Relaxed point defects in ZnMgSiO4 (Pnma)

Each is one defect in a periodic cell, named by the atoms that it adds and removes. Nearby atoms may have rearranged, and its site needn't be the most stable one. Unless it was free, the lattice is the bulk crystal's, which may come from another functional.

O in place of one Mg atom (Mg15O65Si16Zn16, charge -1, atomic moments summing to 0.9 μB), loosely relaxed in r2SCAN:
112
Lattice="0 -5.9802 -9.5501 0 5.9802 -9.5501 10.2555 -5.9802 0" pbc="T T T"
Zn 5.167 -2.964 -16.719
Mg 2.293 -1.492 -16.744
Mg 7.985 -4.502 -16.643
O 8.493 -6.23 -15.681
O 0.526 -1.517 -15.7
O 6.114 -4.525 -15.585
O 0.667 1.499 -15.487
O 3.499 -2.93 -15.359
O 3.383 -0.388 -15.441
O 5.683 -1.523 -15.317
Si 4.146 -1.58 -14.676
Mg 2.826 -4.504 -14.34
Mg 7.426 -1.507 -14.289
Zn 0.186 -0.028 -14.295
Si 6.11 -4.513 -13.963
O 6.821 -5.814 -13.262
O 4.591 -4.538 -13.29
O 6.824 -3.215 -13.265
O 9.3 -7.49 -13.209
O 1.71 -3.197 -12.987
O 4.15 -1.55 -13.046
O 9.703 -4.499 -12.932
O 1.616 0.126 -12.875
O 1.572 2.9 -12.894
Si 0.996 -4.49 -12.28
Si 0.995 1.507 -12.298
Mg 2.292 -1.496 -11.971
Zn 5.074 0.013 -11.991
Zn 5.16 -5.986 -11.893
Mg 7.993 -4.492 -11.907
Zn 5.143 -2.994 -11.936
Si 9.282 -7.485 -11.589
Si 9.27 -1.491 -11.591
O 8.546 -8.775 -10.89
O 8.56 -6.189 -10.887
O 8.561 -2.79 -10.886
O 0.536 -1.53 -10.892
O 8.535 -0.203 -10.889
O 0.525 4.531 -10.895
O 6.121 -4.49 -10.814
O 6.135 1.481 -10.811
O 1.005 -4.487 -10.663
O 5.674 -7.493 -10.564
O 3.441 -6.174 -10.582
O 3.437 -2.797 -10.576
O 5.679 -1.494 -10.571
O 3.437 -0.2 -10.589
O 0.981 1.511 -10.645
O 3.425 3.193 -10.588
Si 4.154 -7.479 -9.89
Si 4.165 -1.492 -9.904
Zn 10.229 -8.977 -9.558
Zn 10.251 -5.957 -9.58
Mg 2.822 -4.483 -9.56
Zn 10.241 0 -9.551
Mg 2.824 1.503 -9.604
Zn 0.015 2.996 -9.559
Mg 7.431 -7.484 -9.497
Mg 7.44 -1.484 -9.528
Si 6.121 -4.515 -9.192
Si 6.118 1.482 -9.197
O 6.832 -9.182 -8.489
O 6.846 -5.79 -8.494
O 4.601 -4.471 -8.522
O 6.85 -3.195 -8.519
O 6.811 0.176 -8.487
O 4.589 1.496 -8.545
O 9.278 -7.46 -8.434
O 9.271 -1.514 -8.435
O 9.679 -10.47 -8.265
O 4.16 -7.482 -8.277
O 4.169 -1.489 -8.272
O 1.678 -5.772 -8.196
O 9.719 -4.487 -8.173
O 1.667 -3.183 -8.192
O 1.713 0.226 -8.223
O 1.699 2.807 -8.2
Si 0.927 -4.485 -7.511
Si 0.98 1.51 -7.507
Mg 2.242 -1.448 -7.289
Zn 5.297 -2.921 -7.228
Zn 5.115 0.036 -7.168
Zn 4.95 -5.901 -7.062
Mg 7.966 -4.525 -7.118
Si 9.271 -7.474 -6.811
Si 9.258 -1.514 -6.81
O 0.544 -1.489 -6.16
O 8.518 -8.748 -6.126
O 8.577 -6.165 -6.105
O 8.561 -2.832 -6.118
O 6.087 -4.459 -6.047
O 3.364 -2.673 -5.946
O 0.983 1.485 -5.885
O 5.643 -1.539 -5.755
O 3.422 -0.219 -5.823
O 2.983 -3.966 -5.648
Si 4.167 -1.435 -5.052
Zn 10.242 -5.992 -4.767
Zn 10.241 -3.005 -4.767
Zn 0.055 -2.994 -4.734
Mg 7.472 -1.496 -4.719
Si 6.138 -4.475 -4.411
O 6.883 -5.784 -3.753
O 9.265 -7.467 -3.66
O 4.677 -4.462 -3.685
O 6.903 -3.183 -3.742
O 4.126 -1.506 -3.465
O 9.728 -4.496 -3.385
O 1.711 0.193 -3.436
Mg 7.956 -4.491 -2.353
Zn 5.112 -3.04 -2.368
Mg 2.271 -1.499 -2.394

O in place of one Mg atom (Mg15O65Si16Zn16, charge -3, atomic moments summing to 0.9 μB), loosely relaxed in r2SCAN:
112
Lattice="0 -5.9802 -9.5501 0 5.9802 -9.5501 10.2555 -5.9802 0" pbc="T T T"
Zn 5.263 -2.926 -16.672
Mg 2.25 -1.568 -16.716
Mg 8.095 -4.485 -16.616
O 8.472 -6.262 -15.662
O 0.492 -1.56 -15.67
O 6.171 -4.48 -15.578
O 0.629 1.421 -15.496
O 3.51 -2.905 -15.361
O 3.254 -0.422 -15.358
O 5.652 -1.468 -15.281
Si 4.135 -1.568 -14.645
Mg 2.841 -4.428 -14.314
Mg 7.462 -1.516 -14.291
Zn 0.02 0.023 -14.253
Si 6.129 -4.476 -13.961
O 6.818 -5.8 -13.279
O 4.621 -4.454 -13.25
O 6.852 -3.191 -13.252
O 9.247 -7.522 -13.195
O 1.705 -3.207 -12.996
O 4.143 -1.536 -13.016
O 1.59 0.105 -12.855
O 9.697 -4.554 -12.845
O 1.685 2.828 -12.753
Si 0.982 -4.5 -12.29
Si 0.949 1.462 -12.241
Mg 2.273 -1.513 -11.966
Zn 5.028 0.036 -11.956
Zn 5.194 -5.95 -11.88
Mg 8.008 -4.476 -11.899
Zn 5.207 -2.965 -11.921
Si 9.268 -7.517 -11.575
Si 9.257 -1.481 -11.587
O 8.538 -8.811 -10.874
O 8.543 -6.227 -10.87
O 8.548 -2.777 -10.869
O 0.521 -1.564 -10.886
O 0.513 4.512 -10.891
O 6.206 -4.475 -10.838
O 8.531 -0.195 -10.84
O 6.106 1.485 -10.813
O 1.022 -4.503 -10.686
O 3.452 -6.183 -10.584
O 3.439 -2.787 -10.61
O 3.427 -0.204 -10.554
O 0.971 1.481 -10.587
O 5.688 -7.478 -10.541
O 5.673 -1.486 -10.538
O 3.442 3.203 -10.546
Si 4.177 -7.466 -9.861
Si 4.155 -1.509 -9.884
Mg 2.845 -4.492 -9.638
Mg 2.829 1.504 -9.56
Zn 10.204 -9.033 -9.511
Mg 7.446 -7.462 -9.465
Zn 10.221 -5.985 -9.549
Zn 10.241 -2.993 -9.547
Mg 7.432 -1.509 -9.478
Zn 10.198 0.003 -9.513
Si 6.214 -4.477 -9.203
Si 6.114 1.497 -9.194
O 4.662 -4.479 -8.681
O 6.833 -9.163 -8.515
O 6.931 -5.76 -8.52
O 6.895 -3.187 -8.498
O 6.828 0.198 -8.487
O 4.601 1.502 -8.526
O 9.312 -7.464 -8.415
O 9.241 -1.554 -8.408
O 1.595 -5.967 -8.321
O 1.678 -3.185 -8.316
O 4.125 -1.528 -8.257
O 9.785 -10.486 -8.217
O 4.17 -7.46 -8.245
O 9.717 -4.488 -8.153
O 1.707 0.212 -8.206
O 1.703 2.77 -8.183
Si 1.191 -4.587 -7.477
Si 0.97 1.485 -7.481
Mg 2.25 -1.454 -7.324
Zn 5.203 0.004 -7.154
Zn 4.663 -5.794 -7.097
Mg 7.922 -4.525 -7.113
O 2.905 -4.447 -6.968
Zn 4.741 -3.118 -7.048
Si 9.281 -7.518 -6.778
Si 9.236 -1.549 -6.79
O 8.385 -8.703 -6.192
O 0.574 -1.551 -6.167
O 8.641 -6.154 -6.096
O 5.96 -4.484 -6.052
O 8.528 -2.857 -6.084
O 0.979 1.46 -5.863
O 5.61 -1.55 -5.775
O 3.618 0.076 -5.794
O 3.169 -2.375 -5.736
Zn 1.471 -3.092 -5.076
Si 4.143 -1.279 -5.066
Zn 10.199 -3.037 -4.768
Zn 10.251 -6.084 -4.732
Mg 7.399 -1.519 -4.743
Si 6.049 -4.483 -4.417
O 6.819 -5.773 -3.751
O 4.589 -4.455 -3.679
O 6.828 -3.194 -3.744
O 9.212 -7.391 -3.626
O 9.714 -4.492 -3.377
O 4.163 -1.386 -3.448
O 1.709 0.183 -3.444
Mg 7.928 -4.517 -2.362
Zn 5.071 -2.992 -2.395
Mg 2.286 -1.465 -2.333

O in place of one Mg atom (Mg15O65Si16Zn16, charge +1, atomic moments summing to 0.9 μB), loosely relaxed in r2SCAN:
112
Lattice="0 -5.9802 -9.5501 0 5.9802 -9.5501 10.2555 -5.9802 0" pbc="T T T"
Mg 2.291 -1.479 -16.768
Mg 7.975 -4.49 -16.673
Zn 5.137 -3.002 -16.72
O 8.532 -6.195 -15.683
O 0.537 -1.507 -15.706
O 6.095 -4.53 -15.61
O 3.44 -0.334 -15.486
O 0.793 1.515 -15.46
O 3.476 -2.889 -15.353
O 5.692 -1.534 -15.343
Si 4.159 -1.548 -14.691
Mg 2.802 -4.514 -14.36
Zn 0.007 -2.987 -14.329
Mg 7.411 -1.538 -14.302
Zn 0.158 -0.014 -14.341
Si 6.095 -4.51 -13.987
O 6.816 -5.801 -13.274
O 4.568 -4.549 -13.325
O 6.792 -3.21 -13.274
O 9.288 -7.469 -13.22
O 4.16 -1.489 -13.057
O 9.709 -4.473 -12.959
O 1.689 -3.187 -12.996
O 1.616 0.149 -12.897
O 1.541 2.914 -12.886
Si 0.973 -4.477 -12.284
Si 0.974 1.496 -12.278
Mg 2.285 -1.502 -11.975
Zn 5.147 -5.96 -11.891
Mg 7.964 -4.481 -11.905
Zn 5.089 -3.027 -11.945
Zn 5.182 -0.105 -11.892
Si 9.276 -7.468 -11.598
Si 9.253 -1.481 -11.607
O 8.521 -8.752 -10.902
O 8.566 -6.164 -10.896
O 8.564 -2.789 -10.901
O 0.53 -1.519 -10.901
O 8.51 -0.198 -10.901
O 6.075 1.469 -10.855
O 0.513 4.541 -10.921
O 6.115 -4.491 -10.831
O 0.979 -4.479 -10.665
O 3.428 -6.186 -10.587
O 3.416 -2.811 -10.6
O 3.461 -0.218 -10.592
O 0.977 1.516 -10.648
O 3.455 3.177 -10.625
O 5.681 -7.462 -10.548
O 5.67 -1.554 -10.527
Si 4.147 -7.488 -9.894
Si 4.14 -1.531 -9.881
Zn 10.245 -8.961 -9.555
Zn 10.237 -5.954 -9.571
Mg 2.815 -4.495 -9.566
Mg 2.827 1.496 -9.61
Zn 0.008 3.007 -9.563
Zn 10.239 -11.946 -9.547
Mg 7.435 -7.482 -9.496
Mg 7.446 -1.512 -9.519
Si 6.116 -4.513 -9.212
Si 6.094 1.473 -9.216
O 6.819 -9.196 -8.527
O 6.813 -5.804 -8.494
O 4.598 -4.467 -8.543
O 6.865 -3.214 -8.523
O 6.803 0.169 -8.524
O 4.576 1.473 -8.547
O 9.269 -7.456 -8.437
O 9.272 -1.499 -8.446
O 4.147 -7.515 -8.285
O 9.696 -10.447 -8.243
O 1.671 -5.766 -8.215
O 9.72 -4.476 -8.186
O 1.702 -3.179 -8.175
O 4.125 -1.534 -8.244
O 1.707 0.235 -8.239
O 1.697 2.816 -8.221
Si 0.946 -4.475 -7.5
Si 0.982 1.522 -7.521
Zn 5.279 -2.938 -7.253
Mg 2.205 -1.428 -7.285
Zn 5.05 -5.984 -7.164
Mg 7.992 -4.5 -7.154
Zn 5.13 -0.002 -7.196
Si 9.25 -7.463 -6.816
Si 9.268 -1.498 -6.822
O 0.522 -1.483 -6.153
O 8.518 -8.753 -6.127
O 8.542 -6.164 -6.1
O 6.129 -4.462 -6.109
O 8.552 -2.801 -6.114
O 0.986 1.489 -5.898
O 5.673 -1.504 -5.792
O 3.36 -0.35 -5.83
O 3.594 -2.958 -5.658
Si 4.219 -1.46 -5.038
Zn 10.24 -5.975 -4.777
Zn 0.015 -2.992 -4.791
O 3.346 -4.049 -4.738
Mg 7.484 -1.453 -4.74
Si 6.16 -4.456 -4.519
O 4.526 -4.343 -3.894
O 9.231 -7.458 -3.676
O 6.691 -5.768 -3.729
O 6.801 -3.187 -3.732
O 9.701 -4.485 -3.399
O 4.174 -1.508 -3.447
O 1.694 0.207 -3.444
Mg 2.28 -1.443 -2.383
Mg 7.974 -4.47 -2.321
Zn 5.219 -2.949 -2.319

O in place of one Zn atom (Mg16O65Si16Zn15, charge -2), loosely relaxed in r2SCAN:
112
Lattice="0 -5.9802 -9.5501 0 5.9802 -9.5501 10.2555 -5.9802 0" pbc="T T T"
O 9.797 -4.866 -17.258
Mg 2.301 -1.482 -16.756
Mg 7.924 -4.502 -16.689
Zn 5.104 -3.005 -16.717
O 0.52 -1.446 -15.727
O 8.453 -6.251 -15.594
O 6.095 -4.503 -15.594
O 3.446 -2.796 -15.384
O 1.094 1.492 -15.365
O 5.694 -1.523 -15.34
O 3.48 -0.209 -15.33
Si 4.185 -1.517 -14.661
Mg 2.826 -4.496 -14.394
Zn 10.232 -5.961 -14.347
Zn 0.007 -2.977 -14.334
Mg 7.456 -1.514 -14.285
Si 6.105 -4.506 -13.976
O 6.807 -5.804 -13.261
O 4.582 -4.496 -13.319
O 6.834 -3.213 -13.282
O 9.284 -7.449 -13.223
O 1.71 -3.168 -13.071
O 9.738 -4.487 -12.969
O 4.18 -1.527 -13.04
O 1.713 0.186 -12.965
O 1.748 2.767 -12.991
Si 1.033 -4.473 -12.303
Si 0.997 1.494 -12.277
Mg 2.293 -1.509 -11.989
Zn 5.144 -6.008 -11.941
Mg 7.989 -4.447 -11.891
Zn 5.131 -3.021 -11.922
Zn 5.213 -0.046 -11.934
Si 9.253 -7.449 -11.605
Si 9.281 -1.486 -11.595
O 8.458 -8.704 -10.957
O 8.368 -0.293 -11.032
O 0.554 4.447 -11.037
O 8.57 -6.133 -10.903
O 8.591 -2.821 -10.897
O 0.522 -1.496 -10.942
O 6.119 -4.494 -10.833
O 6.091 1.483 -10.814
O 1.158 -4.409 -10.729
O 0.991 1.497 -10.659
O 5.686 -7.498 -10.574
O 3.47 -6.214 -10.64
O 3.441 -2.814 -10.607
O 3.43 -0.224 -10.609
O 3.449 3.159 -10.601
O 5.67 -1.518 -10.546
Si 4.165 -7.504 -9.908
Si 4.144 -1.516 -9.902
Zn 0.133 -3.039 -9.668
Zn 10.19 -5.916 -9.564
Mg 2.825 -4.572 -9.628
Mg 2.809 1.469 -9.613
Mg 7.44 -7.516 -9.502
Mg 7.496 -1.451 -9.537
Zn 0.083 3.222 -9.525
Si 6.121 -4.491 -9.21
Si 6.06 1.484 -9.193
O 9.127 -10.273 -8.911
O 4.595 -4.494 -8.564
O 6.701 -9.145 -8.487
O 9.267 -7.417 -8.452
O 6.828 -5.793 -8.51
O 6.816 -3.194 -8.498
O 6.745 0.182 -8.473
O 4.53 1.463 -8.538
O 9.166 -1.594 -8.4
O 4.163 -7.492 -8.287
O 4.109 -1.526 -8.28
O 9.717 -4.471 -8.179
O 1.584 -3.176 -8.197
O 1.707 0.216 -8.222
O 1.705 2.811 -8.216
O 2.027 -5.707 -8.099
Si 0.972 1.51 -7.53
Si 1.144 -4.556 -7.443
Zn 5.102 -5.985 -7.176
Zn 5.128 -3.005 -7.187
Mg 2.265 -1.488 -7.224
Zn 5.12 -0.03 -7.171
Mg 7.978 -4.468 -7.128
Si 9.275 -7.464 -6.84
Si 9.23 -1.502 -6.818
O 8.555 -8.767 -6.151
O 0.539 -1.482 -6.155
O 8.559 -6.172 -6.111
O 6.098 -4.492 -6.062
O 8.585 -2.831 -6.051
O 0.989 1.502 -5.908
O 3.429 -2.815 -5.839
O 5.664 -1.522 -5.793
O 3.431 -0.22 -5.841
Si 4.142 -1.52 -5.135
Zn 10.233 -5.973 -4.76
Mg 2.861 -4.509 -4.77
Zn 0.048 -2.976 -4.779
Mg 7.426 -1.519 -4.726
Si 6.111 -4.498 -4.438
O 6.81 -5.806 -3.764
O 9.29 -7.504 -3.701
O 4.6 -4.498 -3.748
O 6.821 -3.204 -3.733
O 4.145 -1.516 -3.515
O 1.733 0.216 -3.499
O 9.743 -4.479 -3.38
Zn 5.138 -3.011 -2.392
Mg 2.275 -1.479 -2.436
Mg 8.005 -4.511 -2.282

O in place of one Zn atom (Mg16O65Si16Zn15, charge -1, atomic moments summing to 0.9 μB), loosely relaxed in r2SCAN:
112
Lattice="0 -5.9802 -9.5501 0 5.9802 -9.5501 10.2555 -5.9802 0" pbc="T T T"
O 9.701 -4.775 -17.392
Mg 2.301 -1.497 -16.751
Zn 5.108 -3.001 -16.718
Mg 7.823 -4.558 -16.553
O 0.524 -1.464 -15.718
O 8.481 -6.245 -15.602
O 6.055 -4.508 -15.563
O 3.443 -2.8 -15.383
O 1.016 1.484 -15.413
O 5.69 -1.518 -15.339
O 3.46 -0.21 -15.347
Si 4.174 -1.514 -14.669
Mg 2.821 -4.495 -14.39
Zn 10.243 -5.983 -14.321
Zn 0.017 -2.983 -14.331
Mg 7.448 -1.505 -14.275
Si 6.081 -4.5 -13.941
O 6.796 -5.806 -13.258
O 4.56 -4.488 -13.291
O 6.826 -3.205 -13.274
O 9.269 -7.444 -13.226
O 1.708 -3.158 -13.071
O 9.728 -4.478 -12.96
O 4.177 -1.514 -13.048
O 1.707 0.202 -12.988
O 1.734 2.776 -13.009
Si 1.031 -4.469 -12.317
Si 0.992 1.506 -12.28
Mg 2.316 -1.488 -12.013
Zn 5.141 -6.013 -11.934
Mg 7.98 -4.42 -11.88
Zn 5.122 -3.005 -11.91
Zn 5.201 -0.031 -11.926
Si 9.256 -7.429 -11.609
Si 9.296 -1.451 -11.572
O 0.544 -1.432 -10.984
O 8.432 -0.22 -10.971
O 0.569 4.449 -11.028
O 8.519 -8.712 -10.939
O 8.564 -6.125 -10.894
O 8.565 -2.771 -10.893
O 6.111 -4.491 -10.825
O 6.111 1.487 -10.805
O 1.166 -4.393 -10.737
O 0.992 1.507 -10.663
O 5.694 -7.513 -10.563
O 3.473 -6.225 -10.637
O 3.433 -2.8 -10.598
O 3.437 -0.207 -10.611
O 3.447 3.15 -10.602
O 5.674 -1.505 -10.537
Si 4.168 -7.517 -9.909
Si 4.145 -1.503 -9.902
Mg 2.839 -4.588 -9.657
Zn 0.251 -2.941 -9.737
Zn 10.183 -5.901 -9.565
Mg 2.812 1.472 -9.608
Mg 7.448 -7.519 -9.507
Mg 7.496 -1.471 -9.52
Zn 0.1 3.228 -9.516
Si 6.115 -4.498 -9.202
Si 6.097 1.475 -9.184
O 9.254 -10.409 -9.063
O 4.584 -4.508 -8.558
O 6.79 -9.183 -8.461
O 9.301 -7.516 -8.461
O 6.83 -5.805 -8.512
O 6.811 -3.2 -8.49
O 4.563 1.479 -8.539
O 9.186 -1.577 -8.389
O 6.775 0.177 -8.446
O 4.161 -7.499 -8.287
O 4.107 -1.518 -8.278
O 9.706 -4.49 -8.172
O 1.566 -3.17 -8.207
O 1.702 0.203 -8.226
O 1.697 2.802 -8.212
O 1.935 -5.738 -8.141
Si 1.15 -4.546 -7.464
Si 0.967 1.495 -7.532
Zn 5.115 -5.996 -7.172
Zn 5.13 -3.007 -7.183
Mg 2.274 -1.474 -7.206
Zn 5.093 -0.025 -7.165
Mg 7.966 -4.49 -7.127
Si 9.28 -7.506 -6.838
Si 9.236 -1.529 -6.802
O 0.539 -1.496 -6.152
O 8.58 -8.823 -6.143
O 8.544 -6.216 -6.138
O 6.097 -4.498 -6.056
O 8.575 -2.842 -6.049
O 0.982 1.488 -5.91
O 3.412 -2.816 -5.844
O 5.661 -1.527 -5.791
O 3.429 -0.219 -5.834
Si 4.138 -1.526 -5.136
Zn 10.233 -5.973 -4.768
Mg 2.846 -4.505 -4.781
Zn 0.034 -2.959 -4.747
Mg 7.418 -1.519 -4.721
Si 6.108 -4.499 -4.433
O 4.592 -4.5 -3.754
O 9.275 -7.469 -3.679
O 6.819 -5.799 -3.749
O 6.822 -3.206 -3.724
O 4.145 -1.521 -3.516
O 1.732 0.215 -3.494
O 9.742 -4.474 -3.388
Zn 5.127 -3.016 -2.391
Mg 2.282 -1.479 -2.44
Mg 7.991 -4.486 -2.322

O in place of one Si atom (Mg16O65Si15Zn16, charge -2), loosely relaxed in r2SCAN:
112
Lattice="0 -5.9802 -9.5501 0 5.9802 -9.5501 10.2555 -5.9802 0" pbc="T T T"
Mg 8.021 -4.48 -16.785
Zn 5.11 -3.003 -16.719
Mg 2.287 -1.492 -16.697
O 8.557 -6.167 -15.687
O 0.536 -1.542 -15.691
O 6.124 -4.491 -15.605
O 3.448 -2.805 -15.367
O 3.472 -0.219 -15.366
O 5.694 -1.519 -15.338
O 1.066 1.335 -15.339
Si 4.18 -1.513 -14.664
Mg 2.832 -4.499 -14.373
Mg 7.448 -1.507 -14.283
Zn 0.009 -0.046 -14.304
Si 6.125 -4.505 -13.986
O 6.848 -5.785 -13.272
O 4.6 -4.509 -13.329
O 6.831 -3.199 -13.277
O 9.277 -7.465 -13.231
O 4.166 -1.497 -13.051
O 9.74 -4.487 -12.961
O 1.715 -3.217 -13.009
O 1.712 2.78 -13.008
O 1.739 0.185 -12.946
Si 1.008 -4.51 -12.276
Si 1 1.486 -12.286
Zn 5.062 -5.938 -11.901
Mg 7.986 -4.513 -11.896
Zn 5.178 -2.98 -11.936
Mg 2.282 -1.545 -11.941
Zn 5.117 -0.014 -11.903
Si 9.245 -7.483 -11.589
Si 9.262 -1.529 -11.613
O 8.351 -8.679 -11.002
O 0.504 -1.548 -10.958
O 8.458 -0.272 -10.967
O 8.604 -6.137 -10.886
O 8.573 -2.835 -10.897
O 0.511 4.511 -10.924
O 6.137 -4.506 -10.825
O 6.073 1.503 -10.825
O 1.059 -4.567 -10.685
O 3.553 -2.857 -10.698
O 0.994 1.506 -10.663
O 5.629 -7.447 -10.556
O 3.378 -6.169 -10.561
O 5.672 -1.476 -10.562
O 3.386 -0.261 -10.568
O 3.411 3.191 -10.599
Si 4.11 -7.465 -9.888
Si 4.13 -1.556 -9.877
Zn 10.103 -11.806 -9.554
Zn 10.253 -2.969 -9.555
Zn 0.074 -0.071 -9.56
Mg 2.822 1.477 -9.594
Mg 7.436 -7.503 -9.533
Mg 2.735 -4.348 -9.456
Mg 7.41 -1.477 -9.518
Si 6.118 -4.496 -9.204
Zn 0.2 -3.042 -9.209
Si 6.072 1.509 -9.2
O 9.194 -10.355 -8.77
O 1.943 -2.741 -8.619
O 6.701 -9.113 -8.497
O 6.819 -5.798 -8.492
O 4.6 -4.49 -8.537
O 6.851 -3.205 -8.509
O 6.774 0.204 -8.506
O 4.544 1.488 -8.54
O 9.236 -7.396 -8.43
O 9.274 -1.49 -8.446
O 4.094 -7.463 -8.264
O 4.277 -1.488 -8.26
O 9.712 -4.462 -8.173
O 1.713 0.259 -8.214
O 1.687 2.834 -8.204
O 1.736 -5.68 -8.029
Si 0.97 1.532 -7.512
O 0.731 -4.937 -7.267
Mg 2.311 -1.478 -7.262
Zn 5.131 -5.998 -7.176
Zn 5.115 -3.004 -7.164
Zn 5.174 -0.009 -7.163
Mg 7.968 -4.489 -7.126
Si 9.285 -7.469 -6.825
Si 9.28 -1.482 -6.826
O 0.556 -1.499 -6.167
O 8.587 -8.791 -6.143
O 8.567 -6.185 -6.084
O 6.104 -4.498 -6.051
O 8.543 -2.779 -6.119
O 0.976 1.501 -5.889
O 3.455 -2.802 -5.813
O 5.68 -1.493 -5.763
O 3.435 -0.206 -5.833
Si 4.153 -1.495 -5.118
Zn 0.049 -3.051 -4.87
Mg 2.882 -4.509 -4.838
Zn 10.239 -3.008 -4.76
Zn 0.019 -0.029 -4.767
Mg 7.435 -1.498 -4.734
Si 6.107 -4.504 -4.425
O 9.297 -7.529 -3.688
O 6.824 -5.797 -3.734
O 4.593 -4.5 -3.747
O 6.812 -3.196 -3.747
O 4.139 -1.485 -3.492
O 1.703 0.178 -3.486
O 9.727 -4.5 -3.38
Zn 5.166 -2.959 -2.39
Mg 2.269 -1.492 -2.417
Mg 7.97 -4.472 -2.287

O in place of one Si atom (Mg16O65Si15Zn16, charge -4), loosely relaxed in r2SCAN:
112
Lattice="0 -5.9802 -9.5501 0 5.9802 -9.5501 10.2555 -5.9802 0" pbc="T T T"
O 1.455 -0.657 -18.546
Mg 8.094 -4.421 -16.754
Mg 2.241 -1.366 -16.813
Zn 5.115 -2.976 -16.707
O 0.498 -1.527 -15.755
O 8.501 -6.169 -15.697
O 6.121 -4.473 -15.602
O 3.454 -2.796 -15.359
O 5.655 -1.465 -15.331
O 3.412 -0.197 -15.344
O 0.896 1.531 -15.212
Si 4.14 -1.484 -14.656
Mg 2.832 -4.474 -14.356
Zn 10.193 -3.069 -14.372
Zn 0.063 0.059 -14.381
Zn 10.241 -8.936 -14.323
Mg 7.408 -1.469 -14.304
Si 6.103 -4.479 -13.981
O 6.853 -5.75 -13.262
O 4.589 -4.517 -13.335
O 6.784 -3.161 -13.287
O 9.287 -7.409 -13.229
O 1.681 -3.192 -13.049
O 4.127 -1.477 -13.046
O 1.66 0.157 -12.863
O 1.84 2.74 -12.874
O 9.716 -4.389 -12.774
Si 0.978 -4.474 -12.288
Si 1.002 1.512 -12.209
Mg 2.258 -1.547 -11.972
Zn 5.11 -5.943 -11.92
Mg 7.969 -4.476 -11.851
Zn 5.222 -2.911 -11.875
Zn 4.939 -0.052 -11.738
Si 9.236 -7.482 -11.589
Si 9.206 -1.541 -11.618
O 0.471 4.275 -11.081
O 8.342 -8.694 -11.027
O 8.58 -6.151 -10.868
O 8.333 -2.722 -10.93
O 0.481 -1.578 -10.924
O 8.584 -0.185 -10.927
O 6.164 -4.52 -10.807
O 3.526 -2.979 -10.827
O 6.054 1.472 -10.815
O 3.501 -6.17 -10.655
O 1.044 -4.466 -10.702
O 5.669 -7.489 -10.561
O 1.008 1.498 -10.569
O 3.237 -0.363 -10.483
O 3.429 3.177 -10.543
O 5.501 -1.518 -10.448
Si 4.146 -7.467 -9.888
Si 3.765 -1.751 -9.697
Mg 2.813 -4.486 -9.618
Zn 0.003 0.035 -9.562
Mg 7.448 -7.51 -9.526
Mg 7.324 -1.517 -9.536
Mg 2.816 1.432 -9.531
Zn 10.036 -11.718 -9.431
Zn 0.24 3.224 -9.43
Zn 0.4 -2.948 -9.285
Si 6.142 -4.502 -9.19
Si 6.088 1.504 -9.191
O 2.282 -2.465 -8.863
O 4.619 -4.455 -8.56
O 9.465 -10.188 -8.531
O 6.732 -9.122 -8.502
O 6.827 -5.805 -8.478
O 6.865 -3.227 -8.458
O 6.859 0.236 -8.514
O 4.572 1.466 -8.519
O 9.272 -7.36 -8.439
O 9.14 -1.54 -8.436
O 4.174 -7.462 -8.267
O 4.34 -1.468 -8.152
O 2.075 -5.55 -8.132
O 9.731 -4.407 -8.136
O 1.693 0.216 -8.146
O 1.777 2.755 -8.132
Si 0.975 1.503 -7.462
Zn 5.013 -5.938 -7.169
Mg 2.335 -1.453 -7.165
Zn 5.248 -0.016 -7.155
Mg 7.964 -4.466 -7.11
Zn 5.153 -2.99 -7.132
Si 9.274 -7.427 -6.83
Si 9.218 -1.486 -6.827
O 0.539 -1.472 -6.182
O 8.48 -8.685 -6.147
O 8.574 -6.125 -6.096
O 8.513 -2.775 -6.065
O 6.053 -4.502 -6.019
O 3.446 -2.78 -5.802
O 3.418 -0.195 -5.784
O 0.967 1.495 -5.843
O 5.684 -1.468 -5.716
Si 4.15 -1.485 -5.094
Mg 2.703 -4.461 -4.856
Zn 10.25 -6.008 -4.746
Mg 7.435 -1.484 -4.698
Si 6.053 -4.53 -4.386
O 9.225 -7.492 -3.709
O 6.845 -5.783 -3.719
O 4.546 -4.555 -3.701
O 6.752 -3.195 -3.735
O 4.143 -1.496 -3.476
O 9.705 -4.462 -3.4
O 1.678 0.192 -3.446
Zn 5.108 -2.991 -2.378
Mg 2.266 -1.506 -2.388
Mg 7.942 -4.482 -2.333
